Relaxed structures from a DFT study of these cases:
- a 2-atom W cluster on bare ZrN(100)
- a single W adatom on bare ZrN(100)
- a 3-atom W cluster on bare ZrN(100)
- a 4-atom W cluster on bare ZrN(100)
- a 5-atom W cluster on bare ZrN(100)
- a 6-atom W cluster on bare ZrN(100)

They can include metastable forms and reference structures, such as a clean host or a free molecule. Learned potentials proposed many of the starting structures, and made any amorphous part.

A slab (N52WZr52), relaxed in r2SCAN+rVV10 with the first 52 atoms held:
105
Lattice="11.6696 0 0 0 11.6696 0 0 0 25.4" pbc="T T F"
N 0 0 2
Zr 2.244 0.449 2
N 4.488 0.898 2
Zr 6.732 1.346 2
N 8.977 1.795 2
Zr 11.221 2.244 2
N 1.795 2.693 2
Zr 4.04 3.142 2
N 6.284 3.591 2
Zr 8.528 4.04 2
N 10.772 4.488 2
Zr 1.346 4.937 2
N 3.591 5.386 2
Zr 5.835 5.835 2
N 8.079 6.284 2
Zr 10.323 6.732 2
N 0.898 7.181 2
Zr 3.142 7.63 2
N 5.386 8.079 2
Zr 7.63 8.528 2
N 9.874 8.977 2
Zr 0.449 9.425 2
N 2.693 9.874 2
Zr 4.937 10.323 2
N 7.181 10.772 2
Zr 9.425 11.221 2
Zr 0 0 4.289
N 2.244 0.449 4.289
Zr 4.488 0.898 4.289
N 6.732 1.346 4.289
Zr 8.977 1.795 4.289
N 11.221 2.244 4.289
Zr 1.795 2.693 4.289
N 4.04 3.142 4.289
Zr 6.284 3.591 4.289
N 8.528 4.04 4.289
Zr 10.772 4.488 4.289
N 1.346 4.937 4.289
Zr 3.591 5.386 4.289
N 5.835 5.835 4.289
Zr 8.079 6.284 4.289
N 10.323 6.732 4.289
Zr 0.898 7.181 4.289
N 3.142 7.63 4.289
Zr 5.386 8.079 4.289
N 7.63 8.528 4.289
Zr 9.874 8.977 4.289
N 0.449 9.425 4.289
Zr 2.693 9.874 4.289
N 4.937 10.323 4.289
Zr 7.181 10.772 4.289
N 9.425 11.221 4.289
Zr 2.249 0.436 6.577
N 4.491 0.895 6.619
Zr 6.734 1.348 6.577
N 8.977 1.795 6.59
Zr 11.22 2.242 6.577
N 1.793 2.696 6.619
Zr 4.035 3.154 6.577
N 6.283 3.6 6.611
Zr 8.53 4.038 6.577
N 10.781 4.489 6.611
Zr 1.357 4.954 6.565
N 3.593 5.379 6.642
Zr 5.818 5.846 6.565
N 8.076 6.281 6.619
Zr 10.335 6.737 6.577
N 0.89 7.179 6.642
Zr 3.142 7.63 6.618
N 5.393 8.081 6.642
Zr 7.618 8.523 6.577
N 9.877 8.979 6.619
Zr 0.465 9.415 6.565
N 2.691 9.882 6.642
Zr 4.926 10.306 6.565
N 7.172 10.771 6.611
Zr 9.424 11.222 6.577
N 0.001 11.66 6.611
N 3.142 7.63 8.698
Zr 11.645 0.016 8.772
Zr 4.498 0.91 8.776
Zr 8.977 1.795 8.77
Zr 1.785 2.68 8.776
Zr 6.308 3.575 8.772
Zr 10.756 4.464 8.772
N 1.322 4.895 8.835
N 5.877 5.81 8.834
Zr 8.092 6.274 8.776
Zr 9.862 8.987 8.776
N 0.407 9.45 8.834
N 4.962 10.365 8.835
Zr 7.197 10.796 8.772
N 2.248 0.444 8.924
N 6.724 1.339 8.93
N 11.229 2.251 8.93
N 4.035 3.147 8.924
N 8.521 4.048 8.93
Zr 3.591 5.396 8.923
N 10.328 6.737 8.925
Zr 0.908 7.181 8.923
Zr 5.376 8.079 8.923
N 7.625 8.523 8.925
Zr 2.693 9.864 8.923
N 9.433 11.212 8.93
W 3.142 7.63 10.638

A slab (N52WZr52), relaxed in RPBE with the first 52 atoms held:
105
Lattice="11.6696 0 0 0 11.6696 0 0 0 25.4" pbc="T T F"
N 0 0 2
Zr 2.244 0.449 2
N 4.488 0.898 2
Zr 6.732 1.346 2
N 8.977 1.795 2
Zr 11.221 2.244 2
N 1.795 2.693 2
Zr 4.04 3.142 2
N 6.284 3.591 2
Zr 8.528 4.04 2
N 10.772 4.488 2
Zr 1.346 4.937 2
N 3.591 5.386 2
Zr 5.835 5.835 2
N 8.079 6.284 2
Zr 10.323 6.732 2
N 0.898 7.181 2
Zr 3.142 7.63 2
N 5.386 8.079 2
Zr 7.63 8.528 2
N 9.874 8.977 2
Zr 0.449 9.425 2
N 2.693 9.874 2
Zr 4.937 10.323 2
N 7.181 10.772 2
Zr 9.425 11.221 2
Zr 0 0 4.289
N 2.244 0.449 4.289
Zr 4.488 0.898 4.289
N 6.732 1.346 4.289
Zr 8.977 1.795 4.289
N 11.221 2.244 4.289
Zr 1.795 2.693 4.289
N 4.04 3.142 4.289
Zr 6.284 3.591 4.289
N 8.528 4.04 4.289
Zr 10.772 4.488 4.289
N 1.346 4.937 4.289
Zr 3.591 5.386 4.289
N 5.835 5.835 4.289
Zr 8.079 6.284 4.289
N 10.323 6.732 4.289
Zr 0.898 7.181 4.289
N 3.142 7.63 4.289
Zr 5.386 8.079 4.289
N 7.63 8.528 4.289
Zr 9.874 8.977 4.289
N 0.449 9.425 4.289
Zr 2.693 9.874 4.289
N 4.937 10.323 4.289
Zr 7.181 10.772 4.289
N 9.425 11.221 4.289
Zr 2.247 0.438 6.616
N 4.49 0.896 6.644
Zr 6.734 1.348 6.615
N 8.977 1.795 6.622
Zr 11.22 2.243 6.615
N 1.794 2.695 6.644
Zr 4.037 3.152 6.616
N 6.284 3.598 6.637
Zr 8.529 4.038 6.615
N 10.779 4.489 6.637
Zr 1.355 4.949 6.606
Zr 5.823 5.843 6.606
N 8.077 6.282 6.644
Zr 10.334 6.735 6.616
Zr 7.62 8.525 6.616
N 9.876 8.978 6.644
Zr 0.461 9.418 6.606
Zr 4.929 10.311 6.606
N 7.174 10.772 6.637
Zr 9.424 11.222 6.615
N 0 11.662 6.637
N 3.593 5.381 6.669
N 0.893 7.179 6.669
Zr 3.142 7.63 6.667
N 5.391 8.081 6.669
N 2.691 9.879 6.669
Zr 11.645 0.014 8.827
Zr 4.499 0.912 8.829
Zr 8.977 1.795 8.828
Zr 1.784 2.679 8.829
Zr 6.308 3.577 8.827
Zr 10.758 4.464 8.827
Zr 8.093 6.273 8.829
N 3.142 7.63 8.779
Zr 9.86 8.988 8.829
Zr 7.195 10.796 8.827
N 1.322 4.896 8.918
N 5.876 5.81 8.918
N 0.407 9.45 8.918
N 4.962 10.365 8.918
N 2.248 0.445 9.009
N 6.728 1.341 9.007
N 11.226 2.25 9.008
N 4.036 3.146 9.009
N 8.522 4.044 9.007
Zr 3.594 5.379 8.967
N 10.327 6.736 9.009
Zr 0.89 7.178 8.967
Zr 5.393 8.082 8.967
N 7.626 8.524 9.009
Zr 2.69 9.882 8.967
N 9.431 11.216 9.008
W 3.143 7.63 10.72

A slab (N52WZr52), relaxed in PBEsol with the first 52 atoms held:
105
Lattice="11.6696 0 0 0 11.6696 0 0 0 25.4" pbc="T T F"
N 0 0 2
Zr 2.244 0.449 2
N 4.488 0.898 2
Zr 6.732 1.346 2
N 8.977 1.795 2
Zr 11.221 2.244 2
N 1.795 2.693 2
Zr 4.04 3.142 2
N 6.284 3.591 2
Zr 8.528 4.04 2
N 10.772 4.488 2
Zr 1.346 4.937 2
N 3.591 5.386 2
Zr 5.835 5.835 2
N 8.079 6.284 2
Zr 10.323 6.732 2
N 0.898 7.181 2
Zr 3.142 7.63 2
N 5.386 8.079 2
Zr 7.63 8.528 2
N 9.874 8.977 2
Zr 0.449 9.425 2
N 2.693 9.874 2
Zr 4.937 10.323 2
N 7.181 10.772 2
Zr 9.425 11.221 2
Zr 0 0 4.289
N 2.244 0.449 4.289
Zr 4.488 0.898 4.289
N 6.732 1.346 4.289
Zr 8.977 1.795 4.289
N 11.221 2.244 4.289
Zr 1.795 2.693 4.289
N 4.04 3.142 4.289
Zr 6.284 3.591 4.289
N 8.528 4.04 4.289
Zr 10.772 4.488 4.289
N 1.346 4.937 4.289
Zr 3.591 5.386 4.289
N 5.835 5.835 4.289
Zr 8.079 6.284 4.289
N 10.323 6.732 4.289
Zr 0.898 7.181 4.289
N 3.142 7.63 4.289
Zr 5.386 8.079 4.289
N 7.63 8.528 4.289
Zr 9.874 8.977 4.289
N 0.449 9.425 4.289
Zr 2.693 9.874 4.289
N 4.937 10.323 4.289
Zr 7.181 10.772 4.289
N 9.425 11.221 4.289
Zr 1.356 4.952 6.549
Zr 5.82 5.844 6.549
Zr 0.463 9.416 6.549
Zr 4.928 10.309 6.549
Zr 2.248 0.438 6.556
N 4.49 0.897 6.585
Zr 6.733 1.348 6.551
N 8.977 1.795 6.57
Zr 11.22 2.243 6.551
N 1.793 2.694 6.585
Zr 4.036 3.153 6.556
N 6.284 3.596 6.582
Zr 8.529 4.039 6.551
N 10.777 4.488 6.582
N 3.593 5.378 6.603
N 8.078 6.282 6.585
Zr 10.334 6.736 6.556
N 0.89 7.179 6.603
Zr 3.142 7.63 6.595
N 5.394 8.081 6.603
Zr 7.619 8.524 6.556
N 9.875 8.979 6.585
N 2.691 9.882 6.603
N 7.176 10.773 6.582
Zr 9.424 11.221 6.551
N -0.001 11.664 6.582
Zr 11.648 0.01 8.725
Zr 4.499 0.909 8.727
Zr 8.977 1.795 8.725
Zr 1.785 2.682 8.727
Zr 6.305 3.58 8.725
Zr 10.762 4.467 8.725
Zr 8.09 6.273 8.727
N 3.142 7.63 8.677
Zr 9.863 8.987 8.727
Zr 7.192 10.793 8.725
N 1.318 4.891 8.816
Zr 3.593 5.376 8.846
N 5.881 5.807 8.816
Zr 0.888 7.179 8.846
Zr 5.396 8.082 8.847
N 0.403 9.454 8.816
Zr 2.69 9.884 8.846
N 4.965 10.369 8.816
N 2.247 0.446 8.885
N 6.729 1.342 8.883
N 11.224 2.249 8.883
N 4.037 3.145 8.885
N 8.523 4.043 8.883
N 10.326 6.735 8.885
N 7.627 8.525 8.885
N 9.43 11.218 8.883
W 3.143 7.63 10.567

A slab (N52W2Zr52, net moment 2.5 μB), relaxed in r2SCAN+rVV10 with the first 52 atoms held:
106
Lattice="11.6696 0 0 0 11.6696 0 0 0 25.4" pbc="T T F"
N 0 0 2
Zr 2.244 0.449 2
N 4.488 0.898 2
Zr 6.732 1.346 2
N 8.977 1.795 2
Zr 11.221 2.244 2
N 1.795 2.693 2
Zr 4.04 3.142 2
N 6.284 3.591 2
Zr 8.528 4.04 2
N 10.772 4.488 2
Zr 1.346 4.937 2
N 3.591 5.386 2
Zr 5.835 5.835 2
N 8.079 6.284 2
Zr 10.323 6.732 2
N 0.898 7.181 2
Zr 3.142 7.63 2
N 5.386 8.079 2
Zr 7.63 8.528 2
N 9.874 8.977 2
Zr 0.449 9.425 2
N 2.693 9.874 2
Zr 4.937 10.323 2
N 7.181 10.772 2
Zr 9.425 11.221 2
Zr 0 0 4.289
N 2.244 0.449 4.289
Zr 4.488 0.898 4.289
N 6.732 1.346 4.289
Zr 8.977 1.795 4.289
N 11.221 2.244 4.289
Zr 1.795 2.693 4.289
N 4.04 3.142 4.289
Zr 6.284 3.591 4.289
N 8.528 4.04 4.289
Zr 10.772 4.488 4.289
N 1.346 4.937 4.289
Zr 3.591 5.386 4.289
N 5.835 5.835 4.289
Zr 8.079 6.284 4.289
N 10.323 6.732 4.289
Zr 0.898 7.181 4.289
N 3.142 7.63 4.289
Zr 5.386 8.079 4.289
N 7.63 8.528 4.289
Zr 9.874 8.977 4.289
N 0.449 9.425 4.289
Zr 2.693 9.874 4.289
N 4.937 10.323 4.289
Zr 7.181 10.772 4.289
N 9.425 11.221 4.289
N 11.666 0.01 6.602
Zr 2.232 0.441 6.569
N 4.486 0.89 6.613
Zr 6.739 1.356 6.554
N 8.967 1.807 6.646
Zr 11.201 2.254 6.573
N 1.789 2.689 6.616
Zr 4.038 3.152 6.555
N 6.272 3.579 6.599
N 10.771 4.494 6.648
Zr 1.347 4.937 6.594
N 3.592 5.38 6.647
N 8.09 6.295 6.599
Zr 10.324 6.722 6.555
N 0.904 7.185 6.616
Zr 3.162 7.62 6.573
N 5.395 8.067 6.646
Zr 7.624 8.519 6.555
N 9.876 8.984 6.614
Zr 0.461 9.434 6.569
N 2.697 9.864 6.602
Zr 4.936 10.294 6.579
N 7.181 10.772 6.614
Zr 9.427 11.25 6.579
Zr 8.521 4.045 6.654
Zr 5.841 5.83 6.654
Zr 0.008 0.006 8.774
Zr 4.455 0.842 8.767
N 6.69 1.292 8.837
Zr 1.788 2.675 8.778
N 3.997 3.075 8.838
N 8.507 4.056 8.806
N 5.856 5.819 8.806
N 10.366 6.8 8.838
Zr 0.905 7.2 8.778
N 7.673 8.583 8.838
Zr 9.908 9.032 8.767
Zr 2.685 9.868 8.774
Zr 7.181 10.772 8.776
N 2.231 0.441 8.921
Zr 8.975 1.76 8.878
N 11.214 2.244 8.893
Zr 6.202 3.48 8.888
Zr 10.816 4.505 8.881
Zr 3.546 5.369 8.881
Zr 8.161 6.395 8.888
N 3.149 7.63 8.893
Zr 5.387 8.114 8.878
N 0.462 9.433 8.921
N 4.939 10.309 8.938
N 9.423 11.235 8.938
N 1.347 4.937 8.958
W 8.182 4.273 10.745
W 6.181 5.601 10.745

A slab (N52W2Zr52, net moment 0.9 μB), relaxed in r2SCAN+rVV10 with the first 52 atoms held:
106
Lattice="11.6696 0 0 0 11.6696 0 0 0 25.4" pbc="T T F"
N 0 0 2
Zr 2.244 0.449 2
N 4.488 0.898 2
Zr 6.732 1.346 2
N 8.977 1.795 2
Zr 11.221 2.244 2
N 1.795 2.693 2
Zr 4.04 3.142 2
N 6.284 3.591 2
Zr 8.528 4.04 2
N 10.772 4.488 2
Zr 1.346 4.937 2
N 3.591 5.386 2
Zr 5.835 5.835 2
N 8.079 6.284 2
Zr 10.323 6.732 2
N 0.898 7.181 2
Zr 3.142 7.63 2
N 5.386 8.079 2
Zr 7.63 8.528 2
N 9.874 8.977 2
Zr 0.449 9.425 2
N 2.693 9.874 2
Zr 4.937 10.323 2
N 7.181 10.772 2
Zr 9.425 11.221 2
Zr 0 0 4.289
N 2.244 0.449 4.289
Zr 4.488 0.898 4.289
N 6.732 1.346 4.289
Zr 8.977 1.795 4.289
N 11.221 2.244 4.289
Zr 1.795 2.693 4.289
N 4.04 3.142 4.289
Zr 6.284 3.591 4.289
N 8.528 4.04 4.289
Zr 10.772 4.488 4.289
N 1.346 4.937 4.289
Zr 3.591 5.386 4.289
N 5.835 5.835 4.289
Zr 8.079 6.284 4.289
N 10.323 6.732 4.289
Zr 0.898 7.181 4.289
N 3.142 7.63 4.289
Zr 5.386 8.079 4.289
N 7.63 8.528 4.289
Zr 9.874 8.977 4.289
N 0.449 9.425 4.289
Zr 2.693 9.874 4.289
N 4.937 10.323 4.289
Zr 7.181 10.772 4.289
N 9.425 11.221 4.289
N 11.662 0.008 6.604
Zr 2.237 0.44 6.65
N 4.479 0.887 6.648
Zr 6.707 1.35 6.576
N 8.967 1.799 6.611
Zr 11.227 2.247 6.555
N 1.788 2.692 6.648
Zr 4.031 3.124 6.577
N 6.274 3.588 6.602
Zr 8.52 4.051 6.569
N 10.768 4.495 6.613
Zr 1.347 4.937 6.589
N 3.595 5.379 6.613
Zr 5.843 5.824 6.569
N 8.088 6.286 6.602
Zr 10.332 6.751 6.577
N 0.905 7.182 6.647
Zr 3.135 7.627 6.555
N 5.395 8.075 6.611
Zr 7.656 8.525 6.576
N 9.884 8.987 6.648
Zr 0.456 9.434 6.65
N 2.7 9.867 6.604
Zr 4.93 10.328 6.556
N 7.181 10.772 6.612
Zr 9.432 11.216 6.556
N 2.224 0.423 8.815
Zr 8.922 1.828 8.766
N 11.155 2.286 8.845
Zr 6.274 3.595 8.773
Zr 10.76 4.497 8.776
Zr 3.603 5.377 8.776
Zr 8.089 6.279 8.773
N 3.207 7.588 8.845
Zr 5.44 8.046 8.766
N 0.469 9.452 8.815
N 4.991 10.281 8.846
Zr 7.181 10.772 8.773
N 9.371 11.263 8.846
Zr 11.554 0.083 8.881
Zr 4.513 0.896 8.861
N 6.716 1.345 8.934
Zr 1.782 2.727 8.861
N 4.039 3.136 8.894
N 8.519 4.053 8.919
N 1.347 4.937 8.95
N 5.843 5.821 8.919
N 10.324 6.739 8.894
Zr 0.911 7.147 8.861
N 7.647 8.529 8.934
Zr 9.85 8.978 8.861
Zr 2.809 9.791 8.881
W 1.979 0.058 10.795
W 0.714 9.816 10.795

A slab (N52W2Zr52, net moment 0.5 μB), relaxed in RPBE with the first 52 atoms held:
106
Lattice="11.6696 0 0 0 11.6696 0 0 0 25.4" pbc="T T F"
N 0 0 2
Zr 2.244 0.449 2
N 4.488 0.898 2
Zr 6.732 1.346 2
N 8.977 1.795 2
Zr 11.221 2.244 2
N 1.795 2.693 2
Zr 4.04 3.142 2
N 6.284 3.591 2
Zr 8.528 4.04 2
N 10.772 4.488 2
Zr 1.346 4.937 2
N 3.591 5.386 2
Zr 5.835 5.835 2
N 8.079 6.284 2
Zr 10.323 6.732 2
N 0.898 7.181 2
Zr 3.142 7.63 2
N 5.386 8.079 2
Zr 7.63 8.528 2
N 9.874 8.977 2
Zr 0.449 9.425 2
N 2.693 9.874 2
Zr 4.937 10.323 2
N 7.181 10.772 2
Zr 9.425 11.221 2
Zr 0 0 4.289
N 2.244 0.449 4.289
Zr 4.488 0.898 4.289
N 6.732 1.346 4.289
Zr 8.977 1.795 4.289
N 11.221 2.244 4.289
Zr 1.795 2.693 4.289
N 4.04 3.142 4.289
Zr 6.284 3.591 4.289
N 8.528 4.04 4.289
Zr 10.772 4.488 4.289
N 1.346 4.937 4.289
Zr 3.591 5.386 4.289
N 5.835 5.835 4.289
Zr 8.079 6.284 4.289
N 10.323 6.732 4.289
Zr 0.898 7.181 4.289
N 3.142 7.63 4.289
Zr 5.386 8.079 4.289
N 7.63 8.528 4.289
Zr 9.874 8.977 4.289
N 0.449 9.425 4.289
Zr 2.693 9.874 4.289
N 4.937 10.323 4.289
Zr 7.181 10.772 4.289
N 9.425 11.221 4.289
N 11.667 0.008 6.628
Zr 2.233 0.443 6.606
N 4.484 0.889 6.636
Zr 6.737 1.353 6.596
Zr 11.204 2.253 6.619
N 1.791 2.69 6.638
Zr 4.038 3.148 6.594
N 6.277 3.586 6.644
Zr 1.347 4.937 6.633
N 8.085 6.288 6.644
Zr 10.324 6.727 6.595
N 0.902 7.185 6.638
Zr 3.158 7.621 6.619
Zr 7.626 8.522 6.596
N 9.878 8.985 6.637
Zr 0.46 9.432 6.606
N 2.696 9.866 6.628
Zr 4.935 10.3 6.617
N 7.181 10.772 6.637
Zr 9.428 11.244 6.617
N 8.967 1.806 6.67
Zr 8.518 4.046 6.703
N 10.769 4.495 6.671
N 3.594 5.379 6.671
Zr 5.845 5.828 6.703
N 5.396 8.068 6.67
Zr 0.007 0.009 8.828
Zr 4.455 0.842 8.819
Zr 1.787 2.679 8.829
Zr 0.906 7.196 8.829
Zr 9.908 9.033 8.819
Zr 2.686 9.865 8.828
Zr 7.181 10.772 8.825
N 6.693 1.296 8.931
Zr 8.983 1.759 8.907
N 4 3.081 8.929
Zr 6.199 3.474 8.942
N 8.507 4.056 8.91
Zr 10.82 4.498 8.908
Zr 3.543 5.377 8.908
N 5.856 5.818 8.911
Zr 8.163 6.4 8.943
N 10.363 6.793 8.929
Zr 5.38 8.116 8.907
N 7.67 8.579 8.93
N 2.232 0.44 8.996
N 11.215 2.244 8.984
N 1.347 4.937 9.036
N 3.148 7.631 8.984
N 0.461 9.434 8.996
N 4.936 10.311 9.015
N 9.426 11.233 9.015
W 8.145 4.296 10.902
W 6.217 5.579 10.903

A slab (N52W2Zr52), relaxed in PBEsol with the first 52 atoms held:
106
Lattice="11.6696 0 0 0 11.6696 0 0 0 25.4" pbc="T T F"
N 0 0 2
Zr 2.244 0.449 2
N 4.488 0.898 2
Zr 6.732 1.346 2
N 8.977 1.795 2
Zr 11.221 2.244 2
N 1.795 2.693 2
Zr 4.04 3.142 2
N 6.284 3.591 2
Zr 8.528 4.04 2
N 10.772 4.488 2
Zr 1.346 4.937 2
N 3.591 5.386 2
Zr 5.835 5.835 2
N 8.079 6.284 2
Zr 10.323 6.732 2
N 0.898 7.181 2
Zr 3.142 7.63 2
N 5.386 8.079 2
Zr 7.63 8.528 2
N 9.874 8.977 2
Zr 0.449 9.425 2
N 2.693 9.874 2
Zr 4.937 10.323 2
N 7.181 10.772 2
Zr 9.425 11.221 2
Zr 0 0 4.289
N 2.244 0.449 4.289
Zr 4.488 0.898 4.289
N 6.732 1.346 4.289
Zr 8.977 1.795 4.289
N 11.221 2.244 4.289
Zr 1.795 2.693 4.289
N 4.04 3.142 4.289
Zr 6.284 3.591 4.289
N 8.528 4.04 4.289
Zr 10.772 4.488 4.289
N 1.346 4.937 4.289
Zr 3.591 5.386 4.289
N 5.835 5.835 4.289
Zr 8.079 6.284 4.289
N 10.323 6.732 4.289
Zr 0.898 7.181 4.289
N 3.142 7.63 4.289
Zr 5.386 8.079 4.289
N 7.63 8.528 4.289
Zr 9.874 8.977 4.289
N 0.449 9.425 4.289
Zr 2.693 9.874 4.289
N 4.937 10.323 4.289
Zr 7.181 10.772 4.289
N 9.425 11.221 4.289
Zr 2.233 0.443 6.543
Zr 6.738 1.354 6.538
Zr 4.038 3.149 6.536
Zr 10.324 6.725 6.536
Zr 7.624 8.521 6.538
Zr 0.46 9.432 6.543
N 11.667 0.007 6.574
N 4.483 0.888 6.58
N 8.968 1.804 6.606
Zr 11.202 2.252 6.556
N 1.789 2.689 6.582
N 6.275 3.583 6.579
Zr 8.517 4.047 6.626
N 10.772 4.494 6.606
Zr 1.347 4.937 6.567
N 3.591 5.38 6.606
Zr 5.846 5.828 6.627
N 8.088 6.291 6.579
N 0.904 7.185 6.582
Zr 3.161 7.622 6.556
N 5.395 8.07 6.606
N 9.879 8.987 6.58
N 2.696 9.867 6.574
Zr 4.936 10.298 6.554
N 7.181 10.772 6.58
Zr 9.426 11.246 6.554
Zr 0.005 0.011 8.726
Zr 4.457 0.844 8.719
Zr 1.788 2.681 8.727
Zr 0.905 7.194 8.727
Zr 9.906 9.031 8.719
Zr 2.688 9.863 8.726
Zr 7.181 10.772 8.724
N 6.691 1.294 8.824
Zr 8.982 1.758 8.792
N 3.998 3.078 8.822
Zr 6.195 3.467 8.822
N 8.501 4.06 8.802
Zr 10.82 4.497 8.792
Zr 3.542 5.378 8.792
N 5.862 5.814 8.802
Zr 8.168 6.408 8.822
N 10.365 6.797 8.822
Zr 5.38 8.116 8.792
N 7.671 8.581 8.824
N 2.231 0.438 8.872
N 11.215 2.244 8.867
N 1.347 4.937 8.905
N 3.147 7.631 8.867
N 0.462 9.436 8.872
N 4.934 10.311 8.888
N 9.428 11.233 8.888
W 8.139 4.302 10.736
W 6.223 5.573 10.736

A slab (N52W3Zr52, net moment 1.1 μB), relaxed in r2SCAN+rVV10 with the first 52 atoms held:
107
Lattice="11.6696 0 0 0 11.6696 0 0 0 25.4" pbc="T T F"
N 0 0 2
Zr 2.244 0.449 2
N 4.488 0.898 2
Zr 6.732 1.346 2
N 8.977 1.795 2
Zr 11.221 2.244 2
N 1.795 2.693 2
Zr 4.04 3.142 2
N 6.284 3.591 2
Zr 8.528 4.04 2
N 10.772 4.488 2
Zr 1.346 4.937 2
N 3.591 5.386 2
Zr 5.835 5.835 2
N 8.079 6.284 2
Zr 10.323 6.732 2
N 0.898 7.181 2
Zr 3.142 7.63 2
N 5.386 8.079 2
Zr 7.63 8.528 2
N 9.874 8.977 2
Zr 0.449 9.425 2
N 2.693 9.874 2
Zr 4.937 10.323 2
N 7.181 10.772 2
Zr 9.425 11.221 2
Zr 0 0 4.289
N 2.244 0.449 4.289
Zr 4.488 0.898 4.289
N 6.732 1.346 4.289
Zr 8.977 1.795 4.289
N 11.221 2.244 4.289
Zr 1.795 2.693 4.289
N 4.04 3.142 4.289
Zr 6.284 3.591 4.289
N 8.528 4.04 4.289
Zr 10.772 4.488 4.289
N 1.346 4.937 4.289
Zr 3.591 5.386 4.289
N 5.835 5.835 4.289
Zr 8.079 6.284 4.289
N 10.323 6.732 4.289
Zr 0.898 7.181 4.289
N 3.142 7.63 4.289
Zr 5.386 8.079 4.289
N 7.63 8.528 4.289
Zr 9.874 8.977 4.289
N 0.449 9.425 4.289
Zr 2.693 9.874 4.289
N 4.937 10.323 4.289
Zr 7.181 10.772 4.289
N 9.425 11.221 4.289
Zr 6.734 1.326 6.521
N 0.007 0.014 6.606
Zr 2.244 0.466 6.568
N 4.489 0.891 6.644
N 8.979 1.799 6.642
Zr 11.229 2.254 6.582
Zr 4.027 3.153 6.64
N 6.283 3.576 6.551
Zr 8.532 4.05 6.641
Zr 1.338 4.935 6.57
N 3.579 5.39 6.628
Zr 5.833 5.841 6.62
N 8.082 6.285 6.628
Zr 10.31 6.731 6.555
N 0.894 7.189 6.62
Zr 3.162 7.626 6.567
N 5.388 8.075 6.643
Zr 7.618 8.508 6.565
N 9.872 8.982 6.611
Zr 0.455 9.444 6.568
N 2.692 9.879 6.611
Zr 4.933 10.308 6.59
N 7.187 10.76 6.615
Zr 9.434 11.239 6.571
N 1.793 2.703 6.661
N 10.771 4.5 6.658
Zr 0.008 0.003 8.778
N 6.757 1.246 8.765
N 4.043 3.162 8.824
Zr 6.317 3.397 8.802
N 8.51 4.056 8.826
N 5.832 5.832 8.773
Zr 0.87 7.228 8.77
Zr 9.892 9.023 8.769
Zr 2.68 9.884 8.78
Zr 7.191 10.769 8.777
N 2.231 0.45 8.891
Zr 4.487 0.84 8.872
Zr 9.001 1.754 8.87
N 11.236 2.252 8.911
Zr 1.769 2.688 8.883
Zr 10.792 4.51 8.877
N 1.299 4.982 8.876
Zr 3.489 5.428 8.921
Zr 8.155 6.355 8.921
N 10.343 6.795 8.855
N 3.117 7.656 8.876
Zr 5.371 8.134 8.87
N 7.649 8.545 8.871
N 0.45 9.446 8.921
N 9.431 11.224 8.936
N 4.939 10.317 8.961
W 5.911 5.413 10.735
W 4.422 3.476 10.762
W 8.035 4.201 10.76

A slab (N52W3Zr52, net moment 0.4 μB), relaxed in RPBE with the first 52 atoms held:
107
Lattice="11.6696 0 0 0 11.6696 0 0 0 25.4" pbc="T T F"
N 0 0 2
Zr 2.244 0.449 2
N 4.488 0.898 2
Zr 6.732 1.346 2
N 8.977 1.795 2
Zr 11.221 2.244 2
N 1.795 2.693 2
Zr 4.04 3.142 2
N 6.284 3.591 2
Zr 8.528 4.04 2
N 10.772 4.488 2
Zr 1.346 4.937 2
N 3.591 5.386 2
Zr 5.835 5.835 2
N 8.079 6.284 2
Zr 10.323 6.732 2
N 0.898 7.181 2
Zr 3.142 7.63 2
N 5.386 8.079 2
Zr 7.63 8.528 2
N 9.874 8.977 2
Zr 0.449 9.425 2
N 2.693 9.874 2
Zr 4.937 10.323 2
N 7.181 10.772 2
Zr 9.425 11.221 2
Zr 0 0 4.289
N 2.244 0.449 4.289
Zr 4.488 0.898 4.289
N 6.732 1.346 4.289
Zr 8.977 1.795 4.289
N 11.221 2.244 4.289
Zr 1.795 2.693 4.289
N 4.04 3.142 4.289
Zr 6.284 3.591 4.289
N 8.528 4.04 4.289
Zr 10.772 4.488 4.289
N 1.346 4.937 4.289
Zr 3.591 5.386 4.289
N 5.835 5.835 4.289
Zr 8.079 6.284 4.289
N 10.323 6.732 4.289
Zr 0.898 7.181 4.289
N 3.142 7.63 4.289
Zr 5.386 8.079 4.289
N 7.63 8.528 4.289
Zr 9.874 8.977 4.289
N 0.449 9.425 4.289
Zr 2.693 9.874 4.289
N 4.937 10.323 4.289
Zr 7.181 10.772 4.289
N 9.425 11.221 4.289
N 0.007 0.014 6.631
Zr 2.244 0.464 6.607
Zr 6.733 1.331 6.561
Zr 11.228 2.253 6.622
N 6.283 3.577 6.588
Zr 1.338 4.936 6.61
Zr 10.31 6.734 6.594
N 0.893 7.19 6.642
Zr 3.159 7.625 6.605
Zr 7.62 8.51 6.603
N 9.873 8.984 6.634
Zr 0.455 9.444 6.606
N 2.692 9.878 6.636
Zr 4.933 10.307 6.633
N 7.186 10.763 6.638
Zr 9.433 11.237 6.609
N 4.489 0.893 6.669
N 8.977 1.801 6.666
N 1.793 2.702 6.684
Zr 4.028 3.155 6.686
Zr 8.53 4.052 6.685
N 10.769 4.5 6.682
N 3.581 5.39 6.665
Zr 5.834 5.838 6.669
N 8.081 6.285 6.664
N 5.387 8.073 6.658
Zr 0.008 0.004 8.83
Zr 0.87 7.23 8.82
Zr 9.89 9.024 8.82
Zr 2.679 9.886 8.832
Zr 7.19 10.771 8.826
Zr 4.482 0.835 8.917
N 6.755 1.254 8.851
Zr 9.005 1.749 8.913
Zr 1.763 2.685 8.93
N 4.042 3.161 8.907
Zr 6.317 3.406 8.862
N 8.511 4.052 8.909
Zr 10.795 4.511 8.922
N 5.831 5.833 8.858
N 10.346 6.795 8.936
Zr 5.37 8.143 8.909
N 2.228 0.449 8.973
N 11.232 2.252 8.995
N 1.298 4.982 8.96
Zr 3.482 5.433 8.985
Zr 8.159 6.362 8.983
N 3.117 7.658 8.958
N 7.649 8.546 8.953
N 0.45 9.447 8.997
N 4.936 10.321 9.05
N 9.43 11.222 9.018
W 5.912 5.426 10.835
W 4.412 3.477 10.863
W 8.048 4.209 10.864
